Relaxed structures: Cs4BeAsP

In Cs4BeAsP, every Cs atom was replaced by K or Rb. Each began in the structure of Cs4BeAsP, and the atoms and the lattice relaxed within its symmetry.

Cs4BeAsP (R3m), relaxed in WC (GPAW):
{"group": "R3m", "cell": {"a": 6.044, "c": 26.648}, "sites": [["As", "3a", 0, 0, 0.9233], ["Be", "3a", 0, 0, 0.0018], ["Cs", "3a", 0, 0, 0.2077], ["Cs", "3a", 0, 0, 0.3705], ["Cs", "3a", 0, 0, 0.6307], ["Cs", "3a", 0, 0, 0.7897], ["P", "3a", 0, 0, 0.0764]]}

Cs4BeAsP (R3m), relaxed in rSCAN (GPAW):
{"group": "R3m", "cell": {"a": 6.17, "c": 26.974}, "sites": [["As", "3a", 0, 0, 0.0756], ["Be", "3a", 0, 0, 0.9983], ["Cs", "3a", 0, 0, 0.2101], ["Cs", "3a", 0, 0, 0.3686], ["Cs", "3a", 0, 0, 0.6301], ["Cs", "3a", 0, 0, 0.7925], ["P", "3a", 0, 0, 0.9248]]}

K4BeAsP (R3m), relaxed in HSE06 (our DFT code):
{"group": "R3m", "cell": {"a": 5.638, "c": 25.542}, "sites": [["As", "3a", 0, 0, 0.9207], ["Be", "3a", 0, 0, 0.0021], ["K", "3a", 0, 0, 0.2073], ["K", "3a", 0, 0, 0.3772], ["K", "3a", 0, 0, 0.6232], ["K", "3a", 0, 0, 0.7901], ["P", "3a", 0, 0, 0.0795]]}

K4BeAsP (R3m), relaxed in PBEsol (VASP):
{"group": "R3m", "cell": {"a": 5.569, "c": 25.376}, "sites": [["As", "3a", 0, 0, 0.0801], ["Be", "3a", 0, 0, 0.998], ["K", "3a", 0, 0, 0.2101], ["K", "3a", 0, 0, 0.3763], ["K", "3a", 0, 0, 0.623], ["K", "3a", 0, 0, 0.7927], ["P", "3a", 0, 0, 0.9198]]}

K4BeAsP (R3m), relaxed in rSCAN (GPAW):
{"group": "R3m", "cell": {"a": 5.606, "c": 25.459}, "sites": [["As", "3a", 0, 0, 0.9203], ["Be", "3a", 0, 0, 0.0019], ["K", "3a", 0, 0, 0.2071], ["K", "3a", 0, 0, 0.3772], ["K", "3a", 0, 0, 0.6236], ["K", "3a", 0, 0, 0.7902], ["P", "3a", 0, 0, 0.0796]]}

Rb4BeAsP (R3m), relaxed in PBEsol (VASP):
{"group": "R3m", "cell": {"a": 5.803, "c": 26.062}, "sites": [["As", "3a", 0, 0, 0.0782], ["Be", "3a", 0, 0, 0.9981], ["P", "3a", 0, 0, 0.9219], ["Rb", "3a", 0, 0, 0.21], ["Rb", "3a", 0, 0, 0.3729], ["Rb", "3a", 0, 0, 0.6263], ["Rb", "3a", 0, 0, 0.7926]]}

Rb4BeAsP (R3m), relaxed in r2SCAN (our DFT code):
{"group": "R3m", "cell": {"a": 5.878, "c": 26.268}, "sites": [["As", "3a", 0, 0, 0.9226], ["Be", "3a", 0, 0, 0.0018], ["P", "3a", 0, 0, 0.0773], ["Rb", "3a", 0, 0, 0.2072], ["Rb", "3a", 0, 0, 0.3729], ["Rb", "3a", 0, 0, 0.628], ["Rb", "3a", 0, 0, 0.7903]]}

Rb4BeAsP (R3m), relaxed in WC (GPAW):
{"group": "R3m", "cell": {"a": 5.811, "c": 26.081}, "sites": [["As", "3a", 0, 0, 0.0783], ["Be", "3a", 0, 0, 0.9981], ["P", "3a", 0, 0, 0.9218], ["Rb", "3a", 0, 0, 0.21], ["Rb", "3a", 0, 0, 0.3735], ["Rb", "3a", 0, 0, 0.6258], ["Rb", "3a", 0, 0, 0.7926]]}

Rb4BeAsP (R3m), relaxed in rSCAN (GPAW):
{"group": "R3m", "cell": {"a": 5.883, "c": 26.276}, "sites": [["As", "3a", 0, 0, 0.9225], ["Be", "3a", 0, 0, 0.0018], ["P", "3a", 0, 0, 0.0773], ["Rb", "3a", 0, 0, 0.2071], ["Rb", "3a", 0, 0, 0.3735], ["Rb", "3a", 0, 0, 0.6275], ["Rb", "3a", 0, 0, 0.7903]]}

Rb4BeAsP (R3m), held on the lattice of Cs4BeAsP, relaxed in HSE06 (our DFT code):
{"group": "R3m", "cell": {"a": 6.167, "c": 26.973}, "sites": [["As", "3a", 0, 0, 0.0759], ["Be", "3a", 0, 0, 0.9976], ["P", "3a", 0, 0, 0.9234], ["Rb", "3a", 0, 0, 0.2095], ["Rb", "3a", 0, 0, 0.3762], ["Rb", "3a", 0, 0, 0.6244], ["Rb", "3a", 0, 0, 0.793]]}

Rb4BeAsP (R3m), held on the lattice of Cs4BeAsP, relaxed in PBEsol (VASP):
{"group": "R3m", "cell": {"a": 6.04, "c": 26.623}, "sites": [["As", "3a", 0, 0, 0.9229], ["Be", "3a", 0, 0, 0.0022], ["P", "3a", 0, 0, 0.0775], ["Rb", "3a", 0, 0, 0.2072], ["Rb", "3a", 0, 0, 0.3755], ["Rb", "3a", 0, 0, 0.6243], ["Rb", "3a", 0, 0, 0.7903]]}

Rb4BeAsP (R3m), held on the lattice of Cs4BeAsP, relaxed in r2SCAN (our DFT code):
{"group": "R3m", "cell": {"a": 6.161, "c": 26.937}, "sites": [["As", "3a", 0, 0, 0.9239], ["Be", "3a", 0, 0, 0.0021], ["P", "3a", 0, 0, 0.0765], ["Rb", "3a", 0, 0, 0.207], ["Rb", "3a", 0, 0, 0.375], ["Rb", "3a", 0, 0, 0.6248], ["Rb", "3a", 0, 0, 0.7907]]}

Rb4BeAsP (R3m), held on the lattice of Cs4BeAsP, relaxed in rSCAN (GPAW):
{"group": "R3m", "cell": {"a": 6.17, "c": 26.974}, "sites": [["As", "3a", 0, 0, 0.0761], ["Be", "3a", 0, 0, 0.9978], ["P", "3a", 0, 0, 0.9234], ["Rb", "3a", 0, 0, 0.2092], ["Rb", "3a", 0, 0, 0.3758], ["Rb", "3a", 0, 0, 0.6244], ["Rb", "3a", 0, 0, 0.7932]]}
